Relaxed structures: I4/mmm Dy2O2Te(103) on Fd-3m Ge(110)

2 cells of Dy2O2Te(103) on 3 of Ge(110), with [010] along [1-10]; the film is strained by +2.6% and −0.3% in the plane and −0.3% along its normal. The learned potential PET-MAD placed the film on the substrate, for up to three pairs of terminations. DFT then relaxed up to 6 Å on each side of the interface, with the rest of the substrate held and the rest of the film rigid, and the same atoms of each slab alone.

The interface (32 Dy, 66 Ge, 6 H, 32 O and 16 Te atoms), relaxed in r2SCAN+rVV10:
152
Lattice="4.0008 0 0 0 16.974 0 0 0 57.6" pbc="T T F"
H 0.011 1.942 6.695
H 2.002 5.136 6.692
H 0.011 7.6 6.695
H 2.002 10.793 6.692
H 0.011 13.258 6.695
H 2.002 16.451 6.692
Ge 0.004 2.852 7.937
Ge 2.004 4.229 7.937
Ge 0.004 8.509 7.937
Ge 2.004 9.887 7.937
Ge 0.004 14.168 7.937
Ge 2.004 15.545 7.937
Ge 2.004 0.001 9.909
Ge 0.004 1.418 9.908
Ge 2.004 5.659 9.909
Ge 0.004 7.076 9.908
Ge 2.004 11.317 9.909
Ge 0.004 12.734 9.908
Ge 0.002 2.829 11.911
Ge 2.003 4.246 11.911
Ge 0.002 8.487 11.911
Ge 2.003 9.904 11.911
Ge 0.002 14.145 11.911
Ge 2.003 15.562 11.911
Ge 2 0 13.912
Ge 0 1.415 13.912
Ge 2 5.658 13.912
Ge 0 7.072 13.912
Ge 2 11.316 13.912
Ge 0 12.73 13.912
Ge 0 2.829 15.912
Ge 2 4.244 15.912
Ge 0 8.487 15.912
Ge 2 9.902 15.912
Ge 0 14.145 15.912
Ge 2 15.559 15.912
Ge 2 0 17.912
Ge 0 1.415 17.912
Ge 2 5.658 17.912
Ge 0 7.072 17.912
Ge 2 11.316 17.912
Ge 0 12.73 17.912
Ge 0 2.829 19.913
Ge 2 4.244 19.913
Ge 0 8.487 19.913
Ge 2 9.902 19.913
Ge 0 14.145 19.913
Ge 2 15.559 19.913
Ge 2 0 21.913
Ge 0 1.415 21.913
Ge 2 5.658 21.913
Ge 0 7.072 21.913
Ge 2 11.316 21.913
Ge 0 12.73 21.913
Ge 3.994 2.836 23.897
Ge 2.001 4.224 23.872
Ge 0.016 8.491 23.93
Ge 0.005 14.134 23.932
Ge 2.002 15.54 23.891
Ge 2.013 9.933 23.969
Ge 1.936 0.028 25.817
Ge 3.951 1.403 25.876
Ge 2.052 5.577 25.877
Ge 0.053 6.992 25.857
Ge 2.007 11.387 26.02
Ge 4 12.81 26.034
Ge 2.095 9.623 27.74
Ge 0.062 2.958 27.771
Ge 3.959 14.53 27.84
Ge 2.06 4.445 28.044
Ge 0.085 8.157 27.986
Ge 1.978 15.982 28.008
O 0.093 2.057 29.593
O 2.156 10.209 29.632
Te 3.106 13.678 30.295
Dy 0.194 10.838 30.448
Dy 0.106 16.874 30.369
Dy 2.098 2.813 30.485
Dy 2.135 7.921 30.502
Te 0.098 5.405 30.827
O 2.115 0.644 31.114
O 0.123 8.857 31.215
O 0.153 16.195 32.521
O 2.126 7.691 32.697
Te 1.981 11.294 33.166
Dy 2.142 0.003 33.272
Te 0.158 2.686 33.312
Dy 2.128 5.554 33.317
Dy 0.149 14.082 33.283
Dy 0.127 8.415 33.389
O 2.147 14.829 33.97
O 0.13 6.34 34.089
O 2.137 4.989 35.445
O 0.137 13.476 35.445
Te 0.139 0.064 36.145
Dy 2.137 2.867 36.113
Te 2.139 8.55 36.145
Dy 0.137 11.354 36.113
Dy 0.138 5.756 36.171
Dy 2.138 14.243 36.171
O 0.137 3.634 36.837
O 2.137 12.121 36.837
O 2.137 2.318 38.268
O 0.137 10.805 38.268
Dy 2.137 0.196 38.936
Dy 0.137 8.683 38.936
Dy 0.138 3.085 38.994
Te 2.139 5.88 38.968
Dy 2.138 11.572 38.994
Te 0.139 14.367 38.968
O 0.137 0.963 39.66
O 2.137 9.45 39.66
O 0.137 8.134 41.091
O 2.137 16.621 41.091
Dy 0.138 0.414 41.817
Te 2.139 3.209 41.791
Dy 0.137 6.012 41.759
Dy 2.138 8.901 41.817
Te 0.139 11.696 41.791
Dy 2.137 14.499 41.759
O 2.137 6.779 42.484
O 0.137 15.267 42.484
O 0.137 5.463 43.914
O 2.137 13.95 43.914
Te 2.139 0.538 44.614
Dy 0.137 3.341 44.582
Dy 2.138 6.231 44.641
Te 0.139 9.025 44.614
Dy 2.137 11.828 44.582
Dy 0.138 14.717 44.641
O 2.137 4.109 45.307
O 0.137 12.596 45.307
O 0.138 2.79 46.721
O 2.138 11.277 46.721
Dy 0.136 0.667 47.323
Dy 2.137 9.154 47.323
Dy 2.138 3.566 47.49
Te 0.139 6.323 47.473
Dy 0.138 12.053 47.49
Te 2.139 14.81 47.473
O 2.137 1.402 48.039
O 0.137 9.889 48.039
O 0.137 0.147 49.518
O 2.137 8.634 49.518
Dy 2.137 0.943 50.159
Dy 2.134 6.574 50.231
Dy 0.137 9.43 50.159
Dy 0.133 15.061 50.231
Te 0.138 3.626 50.3
Te 2.138 12.113 50.3
O 0.138 7.339 50.913
O 2.138 15.826 50.913

The strained slab of I4/mmm Dy2O2Te(103) alone (32 Dy, 32 O and 16 Te atoms), relaxed in r2SCAN+rVV10:
80
Lattice="4.0008 0 0 0 16.974 0 0 0 34.56" pbc="T T F"
O 0.149 1.763 6.764
O 2.149 10.25 6.764
Dy 2.149 2.52 7.439
Te 0.145 5.492 7.362
Dy 0.149 11.007 7.439
Te 2.145 13.979 7.362
Dy 2.149 8.153 7.506
Dy 0.148 16.64 7.506
O 2.149 0.46 8.147
O 0.148 8.947 8.147
O 2.149 7.706 9.626
O 0.148 16.193 9.626
Te 0.15 2.763 10.194
Dy 2.148 5.543 10.167
Te 2.15 11.25 10.194
Dy 0.148 14.03 10.167
Dy 0.148 8.434 10.334
Dy 2.149 16.921 10.334
O 0.148 6.311 10.935
O 2.149 14.799 10.935
O 2.148 4.995 12.347
O 0.148 13.482 12.347
Te 0.15 0.07 13.047
Dy 2.148 2.873 13.015
Te 2.15 8.557 13.047
Dy 0.148 11.36 13.015
Dy 0.149 5.763 13.073
Dy 2.149 14.249 13.073
O 0.148 3.641 13.74
O 2.148 12.128 13.74
O 2.148 2.325 15.17
O 0.148 10.812 15.17
Dy 2.148 0.202 15.838
Dy 0.148 8.689 15.838
Dy 0.149 3.092 15.897
Te 2.15 5.886 15.87
Dy 2.149 11.579 15.897
Te 0.15 14.373 15.87
O 0.148 0.97 16.563
O 2.148 9.457 16.563
O 0.148 8.141 17.994
O 2.148 16.628 17.994
Dy 0.149 0.421 18.72
Te 2.15 3.215 18.694
Dy 0.148 6.019 18.662
Dy 2.149 8.908 18.72
Te 0.15 11.702 18.694
Dy 2.148 14.506 18.662
O 2.148 6.786 19.386
O 0.148 15.273 19.386
O 0.148 5.47 20.817
O 2.148 13.957 20.817
Te 2.15 0.545 21.517
Dy 0.148 3.348 21.485
Dy 2.149 6.237 21.543
Te 0.15 9.032 21.517
Dy 2.148 11.835 21.485
Dy 0.149 14.724 21.543
O 2.148 4.115 22.209
O 0.148 12.602 22.209
O 0.149 2.796 23.623
O 2.149 11.283 23.623
Dy 0.147 0.673 24.225
Dy 2.148 9.16 24.225
Dy 2.149 3.572 24.392
Te 0.15 6.33 24.376
Dy 0.149 12.059 24.392
Te 2.151 14.817 24.376
O 2.148 1.408 24.942
O 0.148 9.895 24.942
O 0.148 0.154 26.421
O 2.148 8.641 26.421
Dy 2.148 0.95 27.061
Dy 2.145 6.58 27.134
Dy 0.148 9.437 27.061
Dy 0.144 15.067 27.134
Te 0.148 3.633 27.203
Te 2.149 12.12 27.203
O 0.149 7.346 27.815
O 2.149 15.833 27.815
